Relaxed surfaces of Cs2GaSb2 (Pnma)

Miller indices refer to the conventional cell with roughly a = 18.1 Å, b = 11.2 Å, c = 8.4 Å. A slab's termination, or an adsorbate's site, needn't be the most stable one. Unless it was free, the lattice is the bulk crystal's, which may come from another functional.

A (100) slab (16 Cs, 8 Ga and 16 Sb atoms), relaxed in r2SCAN+rVV10:
40
Lattice="8.3433 0 0 0 11.1145 0 0 0 33.3167" pbc="T T F"
Sb 2.479 2.779 8.405
Sb 7.96 2.779 8.451
Cs 5.225 5.599 9.594
Cs 5.225 11.073 9.594
Cs 1.098 5.964 9.954
Cs 1.098 10.708 9.954
Ga 3.005 2.779 10.917
Ga 7.465 2.779 10.973
Sb 7.197 8.336 11.743
Sb 3.139 8.336 12.089
Sb 5.211 2.779 12.272
Sb 1.093 2.779 12.619
Ga 0.865 8.336 13.36
Ga 5.32 8.336 13.465
Cs 3.173 0.308 14.58
Cs 3.173 5.249 14.58
Cs 7.231 0.644 14.706
Cs 7.231 4.913 14.706
Sb 0.4 8.336 15.906
Sb 5.844 8.336 15.987
Sb 1.672 2.779 17.33
Sb 4.571 2.779 17.411
Cs 3.06 6.201 18.61
Cs 3.06 10.471 18.61
Cs 7.345 5.866 18.736
Cs 7.345 10.806 18.736
Ga 1.148 2.779 19.852
Ga 5.036 2.779 19.957
Sb 5.265 8.336 20.698
Sb 1.04 8.336 21.045
Sb 7.311 2.779 21.228
Sb 3.026 2.779 21.574
Ga 3.293 8.336 22.344
Ga 7.177 8.336 22.4
Cs 5.27 0.407 23.363
Cs 5.27 5.151 23.363
Cs 1.054 0.042 23.723
Cs 1.054 5.515 23.723
Sb 3.789 8.336 24.866
Sb 6.651 8.336 24.912

A (210) slab (32 Cs, 16 Ga and 32 Sb atoms), relaxed in r2SCAN+rVV10:
80
Lattice="8.3433 0 0 0 28.6249 0 0 0 28.0334" pbc="T T F"
Sb 7.29 12.126 8.285
Sb 5.225 26.439 8.285
Cs 3.137 1.047 8.435
Cs 7.297 1.214 8.378
Cs 1.035 15.36 8.435
Cs 5.218 15.526 8.378
Cs 7.3 7.851 8.581
Cs 5.215 22.164 8.581
Sb 3.145 12.247 8.854
Sb 1.026 26.56 8.854
Cs 3.133 8.361 8.985
Cs 1.039 22.674 8.985
Sb 1.688 4.716 9.17
Sb 4.566 4.714 9.198
Sb 2.484 19.029 9.17
Sb 7.949 19.027 9.198
Ga 5.379 11.339 9.796
Ga 0.888 11.362 9.781
Ga 3.284 25.675 9.781
Ga 7.136 25.651 9.796
Ga 1.154 3.138 11.133
Ga 3.018 17.45 11.133
Ga 5.079 3.14 11.173
Ga 7.436 17.452 11.173
Sb 0.416 9.715 11.747
Sb 3.756 24.028 11.747
Sb 5.856 9.698 11.759
Sb 6.659 24.01 11.759
Sb 7.299 2.189 12.112
Sb 5.216 16.501 12.112
Sb 3.1 2.063 12.408
Sb 1.072 16.376 12.408
Cs 7.34 6.112 12.487
Cs 5.175 20.424 12.487
Cs 3.071 6.302 12.572
Cs 3.156 13.099 12.614
Cs 1.1 20.615 12.572
Cs 1.015 27.412 12.614
Cs 7.269 13.238 12.817
Cs 5.246 27.55 12.817
Cs 3.097 9.706 15.217
Cs 1.075 24.018 15.217
Cs 7.328 9.844 15.42
Cs 5.187 24.157 15.42
Cs 5.272 2.329 15.461
Cs 1.003 2.52 15.547
Cs 7.243 16.641 15.461
Cs 3.168 16.832 15.547
Sb 5.243 6.568 15.626
Sb 7.272 20.88 15.626
Sb 1.045 6.442 15.921
Sb 3.127 20.755 15.921
Sb 1.684 13.246 16.275
Sb 4.587 13.228 16.286
Sb 7.928 27.541 16.286
Sb 2.488 27.558 16.275
Ga 3.265 5.491 16.861
Ga 7.189 5.493 16.9
Ga 0.907 19.804 16.861
Ga 5.326 19.806 16.9
Ga 1.208 11.605 18.237
Ga 2.964 25.917 18.237
Ga 5.06 11.581 18.252
Ga 7.455 25.894 18.252
Sb 3.777 3.917 18.836
Sb 0.394 18.229 18.836
Sb 6.655 3.915 18.864
Sb 5.86 18.227 18.864
Cs 5.211 0.27 19.048
Cs 7.304 14.582 19.048
Sb 7.317 10.696 19.18
Sb 5.198 25.009 19.18
Cs 1.043 0.78 19.453
Cs 3.129 15.092 19.453
Cs 5.206 7.584 19.598
Cs 7.309 21.896 19.598
Cs 1.046 7.418 19.655
Sb 3.119 10.817 19.748
Cs 3.125 21.73 19.655
Sb 1.053 25.13 19.748

A (310) slab (32 Cs, 16 Ga and 32 Sb atoms), relaxed in r2SCAN+rVV10 with the first 36 atoms held:
80
Lattice="8.3433 0 0 0 37.9084 0 0 0 29.2832" pbc="T T F"
Cs 7.258 17.222 12.569
Cs 3.151 17.52 12.573
Sb 3.771 33.589 12.821
Sb 6.675 33.581 12.837
Cs 1.02 37.105 12.914
Ga 0.906 20.728 13.236
Cs 5.257 37.272 13.162
Ga 5.334 20.717 13.256
Ga 3.009 26.967 13.383
Ga 7.437 26.956 13.403
Cs 3.086 10.413 13.478
Cs 7.323 10.579 13.725
Sb 1.668 14.104 13.803
Sb 4.572 14.095 13.819
Cs 5.192 30.164 14.066
Cs 1.085 30.462 14.07
Sb 5.237 7.437 14.448
Sb 5.213 26.32 14.579
Sb 1.042 7.298 14.704
Sb 1.065 26.181 14.835
Cs 5.257 3.156 15.213
Cs 1.02 3.454 15.217
Sb 0.4 19.523 15.465
Sb 5.84 19.514 15.481
Cs 3.151 23.039 15.558
Cs 7.258 23.205 15.805
Ga 3.266 6.662 15.88
Ga 7.181 6.651 15.9
Ga 1.162 12.901 16.027
Ga 5.078 12.89 16.047
Cs 1.085 34.255 16.122
Sb 2.503 0.038 16.446
Cs 5.192 34.421 16.369
Sb 7.943 0.029 16.463
Cs 7.323 16.098 16.71
Cs 3.086 16.396 16.714
Cs 3.141 0.464 8.408
Cs 7.287 0.762 8.439
Sb 1.675 4.108 8.585
Sb 4.532 4.112 8.614
Sb 5.239 35.215 8.92
Sb 1.033 35.447 9.445
Cs 5.222 31.257 9.991
Cs 1.047 31.708 10.254
Ga 3.295 34.79 10.551
Ga 7.145 34.77 10.572
Ga 1.159 2.936 10.801
Ga 5.053 2.94 10.833
Cs 7.256 6.033 10.873
Cs 5.212 24.641 11.049
Cs 1.039 24.404 11.058
Sb 2.486 28.101 11.136
Sb 7.948 28.101 11.158
Cs 3.061 6.091 11.624
Sb 7.274 21.288 11.677
Sb 7.292 2.4 12.041
Sb 3.132 21.429 12.117
Sb 3.094 2.219 12.323
Sb 7.265 31.399 16.96
Sb 7.304 12.189 17.166
Sb 3.12 31.218 17.243
Sb 3.102 12.33 17.607
Cs 7.233 27.527 17.659
Sb 3.777 5.517 18.125
Sb 6.658 5.517 18.147
Cs 1.04 8.978 18.234
Cs 5.21 9.215 18.225
Cs 3.084 27.585 18.41
Ga 0.882 30.678 18.45
Ga 5.331 30.682 18.482
Ga 7.467 36.737 18.732
Ga 2.973 36.757 18.711
Cs 5.218 1.91 19.029
Cs 1.051 2.362 19.292
Sb 5.204 36.079 19.838
Sb 1.067 36.312 20.363
Sb 0.36 29.506 20.669
Sb 5.847 29.51 20.698
Cs 3.116 32.857 20.844
Cs 7.313 33.155 20.875

A (110) slab (32 Cs, 16 Ga and 32 Sb atoms), relaxed in r2SCAN+rVV10 with the first 60 atoms held:
80
Lattice="8.3433 0 0 0 21.1846 0 0 0 38.4826" pbc="T T F"
Sb 1.668 20.182 12.433
Sb 4.572 20.166 12.442
Cs 7.258 2.315 12.921
Cs 3.151 2.571 13.073
Cs 1.02 13.54 13.684
Ga 1.162 18.029 13.759
Ga 5.078 18.01 13.772
Cs 5.257 13.561 13.981
Sb 7.278 6.406 14.395
Sb 3.13 6.159 14.547
Sb 7.302 16.871 14.473
Sb 3.106 16.624 14.626
Cs 1.085 9.469 15.04
Ga 0.906 5.02 15.249
Ga 5.334 5.001 15.261
Cs 5.192 9.49 15.337
Cs 7.323 20.459 15.948
Cs 3.086 20.715 16.1
Sb 5.84 2.848 16.588
Sb 0.4 2.863 16.578
Sb 2.503 12.505 17.164
Sb 7.943 12.49 17.173
Cs 5.257 15.823 17.652
Cs 1.02 16.079 17.804
Cs 3.151 5.863 18.415
Ga 7.437 10.333 18.503
Ga 3.009 10.353 18.49
Cs 7.258 5.884 18.712
Sb 5.237 19.914 19.126
Sb 5.213 9.195 19.204
Sb 1.042 19.666 19.278
Sb 1.065 8.947 19.357
Cs 3.086 1.793 19.771
Ga 3.266 18.528 19.98
Ga 7.181 18.508 19.992
Cs 7.323 1.813 20.068
Cs 5.192 12.782 20.679
Cs 1.085 13.038 20.831
Sb 3.771 16.371 21.309
Sb 6.675 16.356 21.319
Sb 1.668 4.829 21.895
Sb 4.572 4.813 21.904
Cs 7.258 8.146 22.383
Cs 3.151 8.403 22.535
Cs 1.02 19.371 23.146
Ga 1.162 2.676 23.221
Ga 5.078 2.656 23.234
Cs 5.257 19.392 23.443
Sb 7.302 1.518 23.935
Sb 7.278 12.238 23.857
Sb 3.13 11.99 24.009
Sb 3.106 1.27 24.088
Cs 1.085 15.301 24.502
Ga 5.334 10.832 24.723
Ga 0.906 10.851 24.711
Cs 5.192 15.321 24.799
Cs 7.323 5.105 25.41
Cs 3.086 5.362 25.562
Sb 0.4 8.695 26.04
Sb 5.84 8.679 26.05
Cs 5.16 11.047 8.195
Sb 1.035 13.926 9.66
Sb 5.266 14.396 9.883
Cs 3.001 17.128 10.431
Ga 7.226 12.898 10.607
Ga 3.231 12.983 10.611
Cs 7.352 17.36 10.605
Cs 5.076 7.318 11.485
Sb 6.649 10.689 11.832
Sb 3.751 10.757 11.842
Sb 7.923 18.104 26.641
Sb 2.478 18.172 26.65
Cs 0.904 0.359 26.998
Cs 3.181 11.501 27.878
Ga 7.402 15.878 27.872
Ga 3.055 15.964 27.876
Cs 7.172 11.733 28.051
Sb 1.094 14.465 28.6
Sb 5.207 14.935 28.823
Cs 0.988 17.815 30.288
